Relaxed surfaces of HgAg2GeS4 (I-42m)

Miller indices refer to the conventional cell with roughly a = 5.6 Å, c = 11.7 Å. A slab's termination, or an adsorbate's site, needn't be the most stable one. Unless it was free, the lattice is the bulk crystal's, which may come from another functional.

A (001) slab (6 Ag, 3 Ge, 3 Hg and 12 S atoms), relaxed in r2SCAN:
24
Lattice="5.6276 0 0 0 5.6276 0 0 0 31.9467" pbc="T T F"
Ag 0 2.814 8.34
S 1.813 1.384 8.717
S 3.815 4.243 8.717
Hg 0 0 10.009
Ge 2.814 2.814 10.146
S 4.126 1.589 11.483
S 1.502 4.038 11.483
Ag 2.814 0 12.962
Ag 0 2.814 13.133
S 1.281 1.232 14.612
S 4.347 4.396 14.612
Ge 0 0 15.973
Hg 2.814 2.814 15.973
S 4.347 1.232 17.335
S 1.281 4.396 17.335
Ag 0 2.814 18.814
Ag 2.814 0 18.985
S 1.502 1.589 20.464
S 4.126 4.038 20.464
Ge 2.814 2.814 21.8
Hg 0 0 21.938
S 3.815 1.384 23.229
S 1.813 4.243 23.229
Ag 0 2.814 23.606

A (001) slab (6 Ag, 3 Ge, 3 Hg and 12 S atoms), relaxed in r2SCAN with the first 12 atoms held:
24
Lattice="5.6276 0 0 0 5.6276 0 0 0 30.5861" pbc="T T F"
S 1.255 1.255 11.688
S 4.372 4.372 11.688
Ge 0 0 13.049
Hg 2.814 2.814 13.049
S 4.372 1.255 14.409
S 1.255 4.372 14.409
Ag 2.814 0 15.973
Ag 0 2.814 15.973
S 1.558 1.558 17.537
S 4.069 4.069 17.537
Hg 0 0 18.898
Ge 2.814 2.814 18.898
Ge 2.814 2.814 7.031
Hg 0 0 7.496
S 3.945 1.682 8.606
S 1.682 3.945 8.606
Ag 2.814 0 10.136
Ag 0 2.814 10.136
S 4.06 1.567 20.251
S 1.567 4.06 20.251
Ag 2.814 0 21.902
Ag 0 2.814 21.902
S 0.719 0.719 23.022
S 4.909 4.909 23.022

A (101) slab (12 Ag, 6 Ge, 6 Hg and 24 S atoms), relaxed in r2SCAN with the first 22 atoms held:
48
Lattice="7.0742 0 0 -2.5974 10.3266 0 0 0 29.6139" pbc="T T F"
S 1.125 3.948 11.457
S 3.363 9.111 11.457
Hg 4.836 0.97 12.271
Hg 0 6.134 12.271
S 2.471 0.297 13.086
S 4.71 5.46 13.086
Ag 1.299 2.504 13.539
Ag 3.537 7.667 13.539
S 5.961 2.181 14.265
S 1.125 7.345 14.265
Ge 4.836 4.037 14.807
Ge 0 9.201 14.807
S 2.712 3.59 15.348
S -2.124 8.753 15.348
Ag 6.134 0.407 16.075
Ag 1.299 5.571 16.075
S -1.114 4.918 16.528
S 1.125 10.081 16.528
Hg 2.597 1.941 17.343
Hg 4.836 7.104 17.343
S 0.233 1.267 18.157
S 2.471 6.431 18.157
S -0.122 4.405 7.876
S 2.001 9.342 7.857
Hg 6.617 0.13 8.261
Ag 3.775 1.116 8.895
Ag -1.436 6.171 8.981
S 3.214 6.298 8.981
S 1.296 1.382 9.161
Ge 0.004 3.273 9.657
Ge 2.226 8.052 9.783
S 0.061 7.781 10.292
S 4.981 2.667 10.35
Ag 3.537 4.757 10.908
Ag -1.3 9.821 10.967
Ag -0.665 3.639 18.703
Ag 1.299 8.674 18.678
S 3.879 3.194 19.213
S -1.165 8.333 19.289
Ge 2.589 4.928 19.835
Ge -2.195 10.27 19.96
Ag -0.995 6.159 20.512
S 2.628 10.012 20.458
Ag 3.112 1.514 20.744
S 0.651 4.385 20.679
Hg 3.071 7.872 21.306
S 3.783 5.67 21.64
S 1.308 0.442 21.838

A (103) slab (8 Ag, 4 Ge, 4 Hg and 16 S atoms), relaxed in r2SCAN with the first 12 atoms held:
32
Lattice="5.6276 0 0 -2.8138 10.2697 0 0 0 26.8224" pbc="T T F"
S 1.255 5.138 11.212
Ag 0 7.31 11.61
S 1.558 9.232 12.18
Hg 2.814 1.018 12.411
S 4.372 3.074 12.642
Ag 2.814 4.997 13.212
S -1.558 7.168 13.61
Ge 2.814 8.975 14.014
S 1.255 0.512 14.417
Ag 0 2.684 14.815
S 1.558 4.606 15.385
Hg 0 6.662 15.616
S 1.286 6.288 7.316
S 1.176 9.888 7.695
Ge 0.392 7.977 8.267
S 4.544 3.599 8.869
Ag 3.16 1.519 8.998
Hg 2.797 5.333 9.059
S -1.358 7.775 9.517
Ag 2.551 9.71 9.806
S 1.165 1.478 10.453
Ge -0.012 3.362 10.812
S 1.465 8.778 15.804
Ag 2.492 0.282 16.704
S 3.96 2.518 16.691
Ge 2.785 4.369 17.268
S -1.698 6.302 17.569
Ag 3.108 8.808 17.621
Hg 0.047 1.693 18.199
Ag 0.052 5.296 18.765
S 1.524 0.046 19.023
S 1.861 3.89 19.188

A (110) slab (6 Ag, 3 Ge, 3 Hg and 12 S atoms), relaxed in r2SCAN:
24
Lattice="7.0742 0 0 -2.5974 6.5801 0 0 0 26.338" pbc="T T F"
S 1.255 3.969 7.222
Ag 0.628 6.068 8.019
S 4.472 3.898 8.875
Ge 2.242 3.343 9.021
S 2.085 1.122 9.255
Hg 4.31 6.094 9.784
S 1.304 4.177 10.94
Ag 3.564 0.125 11.028
Ag -1.189 3.652 10.991
S 5.986 1.021 11.449
Ge 0.087 0.151 13.169
S 2.225 0.779 13.169
Hg 2.254 3.37 13.169
S 4.704 4.494 13.169
S 5.986 1.021 14.889
Ag 3.564 0.125 15.31
Ag -1.189 3.652 15.347
S 1.304 4.177 15.398
Hg 4.31 6.094 16.554
S 2.085 1.122 17.083
Ge 2.242 3.343 17.317
S 4.472 3.898 17.463
Ag 0.628 6.068 18.319
S 1.255 3.969 19.116
